Relaxed crystal structures

Zr5CdBi3 (P63/mcm), relaxed in r2SCAN:
{"group": "P6_3/mcm", "cell": {"a": 8.912, "c": 5.988}, "sites": [["Zr", "4d", "1/3", "2/3", 0], ["Zr", "6g", 0.2789, 0, 0.25], ["Cd", "2b", 0, 0, 0], ["Bi", "6g", 0.619, 0, 0.25]]}
